Relaxed structures: P42/mnm RuO2(100) on Fm-3m Yb(110)

3 cells of RuO2(100) on 2 of Yb(110), with [01-1] along [001]; the film is strained by −0.7% and −2.2% in the plane and +2.1% along its normal. The learned potential PET-MAD placed the film on the substrate, for up to three pairs of terminations. DFT then relaxed up to 6 Å on each side of the interface, with the rest of the substrate held and the rest of the film rigid, and the same atoms of each slab alone.

The interface (36 O, 18 Ru and 14 Yb atoms), relaxed in r2SCAN+rVV10:
68
Lattice="0 5.3495 0 -7.5654 0 0 0 0 38.4" pbc="T T F"
Yb -3.787 5.34 6.506
Yb -0.004 5.34 6.506
Yb -5.676 2.667 8.478
Yb -1.893 2.667 8.478
Yb -7.563 5.347 10.406
Yb -3.78 5.347 10.406
Yb -5.674 2.675 12.422
Yb -1.891 2.675 12.422
Yb -4.072 0.191 14.207
O -5.804 1.536 14.305
Yb -0.124 0.391 14.848
O -4.061 4.322 15.944
Yb -5.925 2.965 16.043
Yb -2.184 3.032 16.087
O -0.312 1.706 16.537
O -0.165 4.297 16.513
Yb -3.79 5.312 17.997
Ru -0.555 2.998 18.159
Yb -7.269 0.241 18.385
Ru -4.909 2.835 18.701
Ru -2.756 2.364 19.19
O -5.467 4.764 19.254
O -0.91 1.592 19.536
O -0.584 4.069 19.902
O -3.181 0.519 20.06
O -5.864 2.078 20.134
Ru -2.41 4.145 20.887
Ru -4.985 0.526 20.979
Ru -7.504 2.434 21.08
O -6.769 0.731 21.838
O -4.186 4.279 21.78
O -1.695 2.591 21.903
O -4.252 1.62 22.387
O -6.716 3.451 22.436
O -1.691 5.226 22.371
Ru -2.477 1.462 23.256
Ru -4.965 3.252 23.253
Ru -7.508 5.039 23.273
O -0.693 1.289 24.135
O -3.215 3.072 24.135
O -5.736 4.856 24.135
O -3.217 0.397 24.665
O -5.739 2.18 24.665
O -0.696 3.963 24.665
Ru -4.971 0.578 25.543
Ru -7.493 2.362 25.543
Ru -2.45 4.145 25.543
O -6.735 0.76 26.403
O -1.692 2.543 26.403
O -4.213 4.327 26.403
O -4.214 1.654 26.966
O -6.736 3.437 26.966
O -1.692 5.22 26.966
Ru -2.446 1.48 27.833
Ru -4.968 3.263 27.833
Ru -7.489 5.046 27.833
O -0.677 1.308 28.691
O -3.198 3.091 28.691
O -5.72 4.874 28.691
O -3.186 0.43 29.279
O -5.708 2.213 29.279
O -0.664 3.996 29.279
Ru -5.012 0.525 30.12
Ru -7.534 2.308 30.12
Ru -2.49 4.091 30.12
O -6.618 0.932 31.04
O -1.575 2.715 31.04
O -4.096 4.498 31.04

The strained slab of P42/mnm RuO2(100) alone (36 O and 18 Ru atoms), relaxed in r2SCAN+rVV10:
54
Lattice="0 5.3495 0 -7.5654 0 0 0 0 26.88" pbc="T T F"
O -4.591 1.611 6.787
O -7.113 3.395 6.787
O -2.069 5.178 6.787
Ru -3.003 1.183 7.731
Ru -5.525 2.966 7.731
Ru -0.481 4.749 7.731
O -1.175 1.093 8.568
O -3.697 2.876 8.568
O -6.218 4.659 8.568
O -3.71 0.183 9.159
O -6.232 1.966 9.159
O -1.189 3.749 9.159
Ru -5.48 0.354 10.013
Ru -0.436 2.138 10.013
Ru -2.958 3.921 10.013
O -7.253 0.521 10.875
O -2.21 2.304 10.875
O -4.732 4.087 10.875
O -4.732 1.408 11.44
O -7.254 3.191 11.44
O -2.21 4.974 11.44
Ru -2.969 1.228 12.306
Ru -5.491 3.011 12.305
Ru -0.447 4.794 12.305
O -1.204 1.052 13.172
O -3.726 2.835 13.172
O -6.248 4.618 13.172
O -3.729 0.16 13.702
O -6.251 1.943 13.702
O -1.207 3.726 13.702
Ru -5.483 0.341 14.58
Ru -0.439 2.124 14.58
Ru -2.961 3.908 14.58
O -7.247 0.523 15.44
O -2.203 2.306 15.44
O -4.725 4.089 15.44
O -4.726 1.416 16.004
O -7.248 3.2 16.004
O -2.204 4.983 16.004
Ru -2.958 1.242 16.87
Ru -5.479 3.026 16.87
Ru -0.436 4.809 16.87
O -1.188 1.07 17.728
O -3.71 2.853 17.728
O -6.232 4.637 17.728
O -3.698 0.192 18.316
O -6.219 1.975 18.316
O -1.176 3.759 18.316
Ru -5.524 0.287 19.157
Ru -0.48 2.071 19.157
Ru -3.002 3.854 19.157
O -7.13 0.695 20.077
O -2.086 2.478 20.077
O -4.608 4.261 20.077
